Relaxed surfaces of CsBO2 (R-3c)

Miller indices refer to the conventional cell with roughly a = 13.6 Å, c = 8.2 Å. A slab's termination, or an adsorbate's site, needn't be the most stable one. Unless it was free, the lattice is the bulk crystal's, which may come from another functional.

A (10-11) slab (12 B, 12 Cs and 24 O atoms), relaxed in r2SCAN+rVV10:
48
Lattice="8.3512 0 0 -2.8708 7.8422 0 0 0 29.0972" pbc="T T F"
O 3.454 2.626 8.608
B 3.504 3.812 9.146
Cs -0.51 4.455 9.204
Cs 1.673 0.617 9.346
O 2.383 4.664 9.25
O 4.709 4.332 9.719
B 2.384 5.937 9.832
O 1.299 6.687 9.901
Cs 5.631 1.424 9.985
O 3.635 6.375 10.342
B 4.806 5.58 10.354
O 5.925 6 10.924
O 0.063 2.412 11.328
O 2.322 2.066 12.037
B 1.135 2.831 11.974
Cs 0.053 6.984 12.6
B 3.483 2.453 12.744
O 1.159 4.057 12.682
O 4.544 1.677 12.84
Cs 4.384 7.669 12.934
Cs 6.489 3.895 13.261
O 3.427 3.721 13.361
B 2.277 4.543 13.401
O 2.25 5.664 14.092
O -1.989 6.66 15.005
O 8.056 0.76 15.736
B -2.016 7.781 15.696
Cs 4.994 0.586 15.837
Cs 4.229 4.655 16.163
O 6.939 2.805 16.257
O 1.973 0.425 16.416
B -0.351 2.029 16.353
Cs 0.208 5.34 16.497
B 1.997 1.651 17.124
O 0.81 2.416 17.06
O 3.069 2.07 17.77
O 2.688 6.324 18.173
B 3.806 6.744 18.743
O 4.977 5.949 18.756
Cs 5.852 3.058 19.112
O -1.038 5.637 19.196
B -2.123 6.387 19.265
O 6.774 0.15 19.379
Cs 1.459 3.865 19.752
O -2.122 7.66 19.847
Cs 3.642 0.027 19.894
B 7.979 0.669 19.951
O -0.322 1.856 20.489

A (11-20) slab (12 B, 12 Cs and 24 O atoms), relaxed in r2SCAN+rVV10:
48
Lattice="8.3512 0 0 -2.6096 7.6531 0 0 0 29.2705" pbc="T T F"
Cs 6.177 0.503 8.156
Cs 0.869 3.324 8.156
O 2.218 5.74 8.499
O 1.29 1.023 9.749
O 3.523 1.913 9.713
O 5.756 2.804 9.749
B 2.218 5.74 9.812
B 2.386 1.399 10.381
B 4.66 2.428 10.381
Cs -1.957 5.74 10.387
O 1.165 5.159 10.561
O 3.271 6.32 10.561
O 2.458 1.374 11.796
O 4.588 2.453 11.796
Cs -0.652 1.913 11.919
B 1.062 5.256 11.968
B 3.375 6.223 11.968
B 3.523 1.913 12.556
O -0.032 4.906 12.614
O 2.218 5.74 12.626
O 4.468 6.574 12.614
O 3.523 1.913 13.875
Cs 5.612 4.039 14.191
Cs -1.175 7.441 14.191
Cs 1.436 4.039 15.079
Cs 3.001 7.441 15.079
O -0.652 1.913 15.395
O -1.957 5.74 16.644
B -0.652 1.913 16.714
O 4.144 4.906 16.657
O 0.293 6.574 16.657
B 5.238 5.256 17.302
B -0.801 6.223 17.302
Cs 3.523 1.913 17.351
O 6.634 1.374 17.475
O 0.412 2.453 17.475
O 5.341 5.159 18.71
O -0.904 6.32 18.71
B 6.562 1.399 18.889
B 0.485 2.428 18.889
Cs 2.218 5.74 18.883
O 5.465 1.023 19.521
O 1.581 2.804 19.521
B -1.957 5.74 19.459
O -0.652 1.913 19.557
O -1.957 5.74 20.771
Cs 2.002 0.503 21.115
Cs 5.045 3.324 21.115

A (01-12) slab (18 B, 18 Cs and 36 O atoms), relaxed in r2SCAN+rVV10:
72
Lattice="8.3512 0 0 0 13.6906 0 0 0 27.4124" pbc="T T F"
Cs 4.228 2.677 8.205
Cs 0.052 4.169 8.205
O 6.919 1.751 9.049
O 2.744 5.094 9.049
B 7.931 0.967 9.381
B 3.755 5.878 9.381
O 0.891 1.497 9.587
O 5.066 5.349 9.587
O 3.633 7.26 9.566
O 7.809 13.276 9.566
Cs 0.847 8.084 9.842
Cs 5.022 12.452 9.842
B 4.655 8.135 10.012
B 0.479 12.401 10.012
B 1.962 0.73 10.128
B 6.138 6.115 10.128
O 4.472 9.417 10.207
O 0.297 11.119 10.207
O 5.906 7.491 10.267
O 1.73 13.045 10.267
O 3.107 1.302 10.466
O 7.282 5.543 10.466
Cs 5.635 3.077 11.575
Cs 1.46 3.768 11.575
Cs 6.768 9.775 12.089
Cs 2.593 10.761 12.089
O 1.292 8.163 12.824
O 5.468 12.373 12.824
O 6.573 0.74 13.311
O 2.397 6.105 13.311
B 2.361 7.523 13.252
B 6.537 13.013 13.252
Cs 3.523 0.778 13.706
B 7.699 1.49 13.706
O 7.699 2.812 13.706
O 3.523 4.034 13.706
B 3.523 5.355 13.706
Cs 7.699 6.067 13.706
O 3.523 8.183 13.706
O 7.699 12.353 13.706
O 0.474 0.74 14.102
O 4.649 6.105 14.102
B 4.685 7.523 14.16
B 0.509 13.013 14.16
O 5.754 8.163 14.589
O 1.578 12.373 14.589
Cs 0.278 9.775 15.324
Cs 4.454 10.761 15.324
Cs 1.411 3.077 15.837
Cs 5.587 3.768 15.837
O 3.94 1.302 16.947
O 8.115 5.543 16.947
O 1.141 7.491 17.145
O 5.316 13.045 17.145
O 2.574 9.417 17.206
O 6.75 11.119 17.206
B 5.084 0.73 17.285
B 0.909 6.115 17.285
B 2.392 8.135 17.4
B 6.567 12.401 17.4
Cs 6.2 8.084 17.57
Cs 2.024 12.452 17.57
O 6.156 1.497 17.825
O 1.98 5.349 17.825
O 3.413 7.26 17.847
O 7.588 13.276 17.847
B 7.467 0.967 18.032
B 3.291 5.878 18.032
O 0.127 1.751 18.363
O 4.303 5.094 18.363
Cs 2.819 2.677 19.207
Cs 6.994 4.169 19.207

A (32-51) slab (30 B, 30 Cs and 60 O atoms), relaxed in r2SCAN+rVV10 with the first 66 atoms held:
120
Lattice="8.3512 0 0 -2.3485 20.3205 0 0 0 32.5349" pbc="T T F"
O 5.434 0.609 12.797
B 5.089 9.494 12.973
O 7.699 1.336 13.056
O -1.696 17.588 13.069
O 1.613 2.063 13.317
Cs 0.388 15.219 13.346
O 5.262 4.809 13.565
O 3.958 8.876 13.554
Cs 0.914 9.277 13.581
Cs 2.218 5.135 13.798
O 7.525 5.535 13.825
O 6.221 9.603 13.814
Cs 0.395 19.513 14.033
O 1.519 12.348 14.062
O 3.784 13.075 14.323
O 2.479 17.144 14.31
B 6.394 4.917 14.406
O 6.05 13.803 14.582
B 2.599 12.473 14.806
Cs 4.571 19.243 14.786
B 3.904 8.383 14.878
B 4.969 13.234 15.078
Cs 4.303 2.374 15.171
B 6.274 9.144 15.151
O 2.824 7.815 15.375
O 6.394 4.473 15.647
O 5.089 8.542 15.634
B 2.479 16.7 15.551
Cs 0.127 2.105 15.924
O -0.997 9.269 15.895
O 2.653 12.014 16.143
O 1.348 16.082 16.132
Cs -1.696 16.483 16.159
Cs -0.391 12.341 16.376
O 4.916 12.741 16.403
O 3.611 16.809 16.392
Cs 0.134 6.398 16.611
O -1.091 19.554 16.64
O 2.218 4.029 16.888
O 1.175 20.281 16.901
B 3.784 12.123 16.984
O 5.788 0.688 17.16
Cs 4.31 6.129 17.364
B -0.01 19.679 17.384
B 1.295 15.589 17.456
B 4.708 0.119 17.657
Cs 1.693 9.58 17.749
B 3.664 16.35 17.729
O 0.214 15.02 17.953
B 2.218 3.585 18.129
O 3.784 11.679 18.225
O 2.479 15.748 18.212
Cs 5.869 9.31 18.502
O 4.745 16.475 18.473
O 1.087 2.968 18.71
Cs 6.394 3.368 18.737
O 0.043 19.22 18.721
O 3.35 3.694 18.97
Cs 5.35 19.546 18.954
O 2.306 19.947 18.981
O 6.999 6.44 19.218
Cs 5.875 13.604 19.189
O 0.914 7.166 19.479
O -0.391 11.235 19.466
B 1.175 19.329 19.562
O 3.179 7.894 19.738
Cs 6.993 0.4 7.648
O 4.414 18.194 8.917
O 7.662 2.702 9.171
O -1.776 19.146 9.249
Cs 0.198 5.249 9.587
B 5.49 18.343 9.642
O 0.395 20.121 9.627
B -0.612 19.384 10
B 7.691 2.239 10.398
Cs 3.419 7.802 10.758
O 6.652 1.426 10.912
Cs 3.547 2.272 10.876
Cs 2.485 18.694 10.916
O 5.586 17.772 10.953
O 0.395 2.557 11.296
O -0.588 18.703 11.275
O 4.131 5.229 11.507
O 5.091 9.947 11.743
O 6.398 5.949 11.764
B -1.68 18.016 11.809
O 0.297 6.724 12.083
B 5.225 5.31 12.233
B 6.539 1.112 12.279
Cs 6.798 12.043 12.261
B 7.564 6.122 12.539
B 0.518 1.986 12.583
Cs 4.444 15.658 12.703
Cs 1.82 13.165 19.832
B 1.048 2.381 19.996
B -0.257 6.516 19.952
B 3.388 3.192 20.302
B 2.074 7.391 20.256
Cs -0.535 16.78 20.274
O -0.036 1.779 20.452
B -0.407 10.807 20.726
O 2.215 2.554 20.77
O 1.173 18.877 20.792
O 4.482 3.274 21.028
O -0.134 5.946 21.239
O 6.852 10.12 21.259
O 1.961 7.077 21.623
Cs 3.779 10.129 21.619
O 0.678 11.051 21.582
Cs 5.066 6.231 21.659
Cs 5.193 0.701 21.777
B 0.921 6.264 22.137
B 6.876 9.439 22.535
Cs 0.063 3.254 22.948
O 5.869 8.703 22.908
B 0.774 10.481 22.893
O -0.312 9.678 23.286
O 0.95 5.801 23.364
O 1.85 10.629 23.618
Cs 1.62 8.103 24.887

A (12-32) slab (24 B, 24 Cs and 48 O atoms), relaxed in r2SCAN+rVV10 with the first 36 atoms held:
96
Lattice="9.5674 0 0 5.0116 15.2334 0 0 0 29.0211" pbc="T T F"
O 3.873 4.902 12.404
O 4.401 9.445 12.404
B 6.379 12.578 12.376
O 2.885 2.746 12.707
Cs 8.656 4.381 12.659
B 5.344 10.32 12.693
B 4.907 4.621 13.327
O 7.366 12.194 13.312
Cs 11.162 10.559 13.36
B 3.873 2.363 13.644
O 5.85 5.495 13.616
O 6.379 10.038 13.615
O 4.86 3.337 13.918
Cs 0.908 0.774 13.984
B 7.413 10.938 13.961
O 3.873 1.178 14.222
O 11.691 13.394 14.194
Cs 8.198 7.672 14.335
Cs 6.837 1.116 14.686
O 11.162 7.61 14.8
O 8.356 10.628 14.827
Cs 4.559 8.014 15.037
O 10.175 5.451 15.103
B 12.634 13.084 15.061
O 9.185 3.293 15.406
B 11.162 6.426 15.378
O 13.668 13.984 15.406
B 10.128 4.168 15.695
O 12.68 11.828 15.709
Cs 8.884 13.462 15.661
O 2.583 6.042 16.314
B 5.135 13.702 16.328
Cs 6.379 4.407 16.362
O 1.595 3.886 16.617
B 4.101 11.444 16.645
O 6.078 14.576 16.617
Cs 7.605 13.663 8.676
O 6.556 10.984 8.91
Cs 9.357 5.343 9.095
O 6.635 4.781 9.176
O 5.323 2.77 9.451
B 7.597 10.505 9.539
B 6.484 3.542 9.576
Cs 3.94 10.321 9.617
O 8.762 11.299 9.749
O 4.093 0.727 9.775
B 5.146 1.491 9.99
O 7.671 9.195 10.074
O 7.59 2.888 10.234
Cs 1.39 1.644 10.325
B 9.949 10.858 10.344
O 10.976 11.643 10.591
B 8.815 8.644 10.668
O 9.961 9.481 10.719
O 6.201 1.046 10.86
Cs 5.854 6.91 10.89
B 7.398 1.758 11.049
O 8.844 7.409 11.149
O 1.812 4.363 11.308
Cs 12.972 13.737 11.425
O 6.394 13.751 11.772
O 8.31 1.395 11.94
Cs 11.715 7.255 11.913
B 2.817 4.02 12.092
O 5.371 11.612 12.13
Cs 9.384 14.142 12.05
B 2.65 4.768 16.929
O 5.108 12.41 16.891
Cs 10.663 9.879 16.971
Cs 3.32 1.534 17.109
O 6.725 7.393 17.081
O 4.085 10.27 17.249
Cs 7.075 10.284 17.596
O 3.655 4.426 17.713
O 6.191 1.379 17.872
B 7.637 7.03 17.972
Cs 9.181 1.878 18.131
O 8.834 7.742 18.161
O 10.085 14.54 18.302
B 6.22 0.144 18.353
O 9.07 12.379 18.43
Cs 4.078 7.145 18.696
B 10.098 13.164 18.678
O 7.445 5.9 18.787
O 12.376 14.827 18.947
B 9.889 7.297 19.031
O 10.942 8.062 19.246
O 11.284 12.723 19.272
B 8.551 5.247 19.445
Cs 6.54 13.701 19.404
B 12.449 13.516 19.482
O 9.712 6.018 19.57
O 8.4 4.007 19.845
Cs 5.678 3.445 19.926
O 13.49 13.037 20.111
Cs 12.442 10.358 20.345

A (11-23) slab (30 B, 30 Cs and 60 O atoms), relaxed in r2SCAN+rVV10 with the first 48 atoms held:
120
Lattice="8.3512 0 0 -2.8708 20.8894 0 0 0 29.8802" pbc="T T F"
B 3.643 19.902 12.53
O 6.567 0.399 12.806
O 2.918 15.026 12.818
O 4.828 19.182 12.806
Cs 3.523 0.436 13.206
Cs 6.919 9.66 13.206
B 7.699 1.071 13.324
B -2.338 19.754 13.324
Cs 2.744 10.447 13.352
O 0.479 0.257 13.565
O 7.699 2.366 13.565
O -1.258 19.039 13.565
O 3.523 3.662 13.807
O 2.392 5.771 13.807
O 1.258 7.879 13.807
B 3.523 4.958 14.048
B 2.338 7.164 14.048
Cs 5.608 16.471 14.02
Cs -0.652 5.592 14.167
Cs 1.432 17.258 14.167
O 4.655 5.63 14.566
O 3.523 7.736 14.566
O 5.434 11.892 14.555
B 4.708 7.016 14.843
B 6.514 12.472 15.037
O 5.788 7.596 15.326
O -0.652 11.751 15.314
O -1.784 13.858 15.314
Cs 1.439 2.23 15.714
Cs 3.523 13.895 15.714
B 0.533 12.324 15.832
B -0.652 14.53 15.832
Cs 5.614 3.016 15.86
O 1.613 11.609 16.073
O 0.479 13.716 16.073
O -0.652 15.825 16.073
O 4.129 0.448 16.315
O 3.523 17.121 16.315
O 2.392 19.23 16.315
Cs 0.127 9.041 16.528
B 3.523 18.417 16.556
B 2.338 20.623 16.556
Cs 4.303 9.827 16.674
Cs -0.652 19.051 16.674
O 6.394 0.306 17.074
O -0.047 4.461 17.062
O 4.655 19.089 17.074
B 4.708 20.474 17.351
Cs 4.318 3.554 8.104
Cs 0.147 4.984 8.368
O 7.02 2.466 8.805
O 7.905 0.255 8.915
B 8.043 1.644 8.958
O 1.017 2.108 9.209
B -2.35 20.198 9.323
O 2.783 5.67 9.424
O 5.741 18.923 9.415
Cs 2.302 20.542 9.36
B 2.058 1.253 9.666
O -1.078 20.764 9.662
B 3.817 6.36 9.881
O 5.104 5.752 10.001
O 3.212 1.751 10.084
O 3.742 7.693 10.278
B 6.209 6.394 10.634
Cs 0.913 8.323 10.713
Cs 4.183 16.872 10.653
B 4.801 8.457 10.838
O 7.329 5.729 10.873
Cs -0.306 17.972 10.889
O 6.033 7.74 10.962
O 4.661 9.688 11.242
O -0.553 13.257 11.443
O -1.647 15.388 11.437
O 0.514 11.109 11.511
Cs 4.923 12.735 11.537
Cs 5.659 3.202 11.593
Cs 1.468 3.888 11.65
B -0.565 14.647 11.618
B 0.56 12.409 11.652
O 0.673 15.227 12.015
O 2.571 19.324 12.019
O 1.746 13.083 12.072
B 1.831 14.459 12.325
B 1.04 5.029 17.555
O 1.125 6.405 17.808
O 0.3 0.164 17.862
O 2.198 4.261 17.865
B 2.31 7.078 18.229
Cs 1.402 15.599 18.23
B 3.436 4.841 18.263
Cs 6.299 6.753 18.343
Cs 5.563 16.285 18.287
O 4.517 4.1 18.443
O 3.424 6.23 18.437
O 2.356 8.378 18.369
O 6.561 9.799 18.638
O 5.188 11.748 18.919
Cs 3.176 1.515 18.991
B 6.421 11.03 19.042
O 3.893 13.758 19.007
Cs 7.038 2.615 19.228
Cs 1.958 11.165 19.167
B 5.013 13.093 19.246
O -0.871 11.795 19.602
O -0.341 17.737 19.796
O 6.118 13.735 19.879
B -0.946 13.127 19.999
B 0.813 18.234 20.214
O 1.078 19.613 20.218
O 5.481 0.564 20.465
O 0.087 13.818 20.456
Cs -2.302 19.834 20.52
B 2.35 20.179 20.557
O 1.854 17.38 20.671
B 3.179 17.843 20.922
O 3.317 19.232 20.965
O 4.202 17.021 21.075
Cs 2.724 14.503 21.512
Cs -1.447 15.934 21.776

A (31-42) slab (30 B, 30 Cs and 60 O atoms), relaxed in r2SCAN+rVV10:
120
Lattice="8.3512 0 0 3.1319 20.5357 0 0 0 30.7039" pbc="T T F"
O 5.077 9.227 8.566
Cs 4.916 20.524 8.553
O 4.397 17.78 8.892
B 5.147 8.251 9.418
Cs 6.966 10.87 9.441
B 5.465 17.551 9.608
O 6.601 18.379 9.553
O 4.074 7.389 9.731
Cs 1.268 7.961 9.786
O 6.352 7.995 10.172
B 7.759 18.208 10.322
O 8.765 19.037 10.344
O 5.512 16.503 10.577
B 4.081 6.398 10.712
Cs 10.849 17.195 10.849
O 2.153 1.646 10.931
O 2.986 5.756 11.08
B 6.489 6.955 11.104
Cs 4.335 13.843 11.115
O 7.779 17.003 11.111
Cs 8.793 4.004 11.157
O 5.352 6.128 11.294
O 9.762 10.542 11.318
B 6.633 16.24 11.383
O 7.605 6.757 11.788
O 3.702 11.089 11.78
Cs 8.707 13.301 11.756
B 2.223 0.71 11.852
Cs 4.317 3.329 12.03
B 2.532 10.332 11.98
O 4.321 20.301 12.034
O 6.002 11.596 12.184
Cs 6.557 0.296 12.267
O 6.609 15.314 12.334
B 4.915 10.891 12.464
O 3.333 0.584 12.726
O 2.634 9.317 12.971
B 4.278 19.391 13.106
O 2.476 14.555 13.349
Cs 7.9 9.472 13.366
O 3.186 18.712 13.404
O 4.899 9.914 13.482
O 7.187 3.026 13.629
Cs 1.683 6.431 13.728
B 6.607 20.096 13.681
B 3.781 9.091 13.77
O 5.48 19.25 13.842
Cs 8.71 17.009 13.921
O 1.127 3.471 14.155
Cs 5.938 5.859 14.227
B 8.251 2.801 14.37
B 2.416 13.715 14.365
O 7.701 19.943 14.404
O 9.616 12.932 14.617
Cs 4.541 16.389 14.563
O 3.817 8.189 14.73
O 3.33 4.107 14.825
Cs 6.507 13.304 14.818
B 2.247 3.38 15.011
O 3.493 13.525 15.259
O 8.251 1.876 15.445
B 9.497 12.021 15.693
Cs 5.237 2.098 15.886
O 8.414 11.294 15.879
O 7.927 7.212 15.974
O 2.128 2.469 16.087
Cs 10.335 19.548 16.141
B 0.977 1.686 16.339
B 3.493 12.6 16.334
O 7.175 15.994 16.3
Cs 5.806 9.542 16.477
O 2.266 11.931 16.549
Cs 6.166 18.928 16.783
B 7.963 6.31 16.934
O 9.396 16.687 16.862
Cs 1.71 8.97 16.976
B 8.269 15.841 17.023
O 4.558 12.375 17.075
O 6.846 5.487 17.222
Cs 3.844 5.929 17.338
O 3.339 17.225 17.3
O 0.917 0.846 17.355
B 10.598 16.546 17.598
O 9.11 6.084 17.733
O 8.412 14.817 17.978
B 6.829 4.511 18.239
O 5.135 0.087 18.37
Cs 5.187 15.106 18.437
O 5.743 3.806 18.52
B 0.862 5.069 18.724
Cs 7.427 12.072 18.674
O 10.555 15.636 18.67
Cs 3.037 2.101 18.948
O 8.042 4.313 18.924
O 4.139 8.644 18.916
B 9.521 14.691 18.852
B 8.243 19.697 19.321
O 1.982 4.859 19.385
O 6.392 9.273 19.41
Cs 2.951 11.398 19.547
Cs 7.41 1.558 19.589
B 5.255 8.446 19.6
O 8.759 9.646 19.624
O 7.097 18.934 19.593
O 9.591 13.755 19.773
Cs 4.027 18.742 19.854
B 7.663 9.003 19.992
O 9.364 19.434 20.126
O 6.111 16.9 20.36
B 7.117 17.728 20.382
O 5.392 7.406 20.532
Cs 2.125 7.44 20.918
O 7.67 8.012 20.973
B 9.412 18.386 21.096
O 8.276 17.558 21.15
Cs 4.778 4.532 21.263
B 6.597 7.151 21.286
O 10.479 18.156 21.812
O 6.667 6.174 22.138
Cs 9.96 15.413 22.151
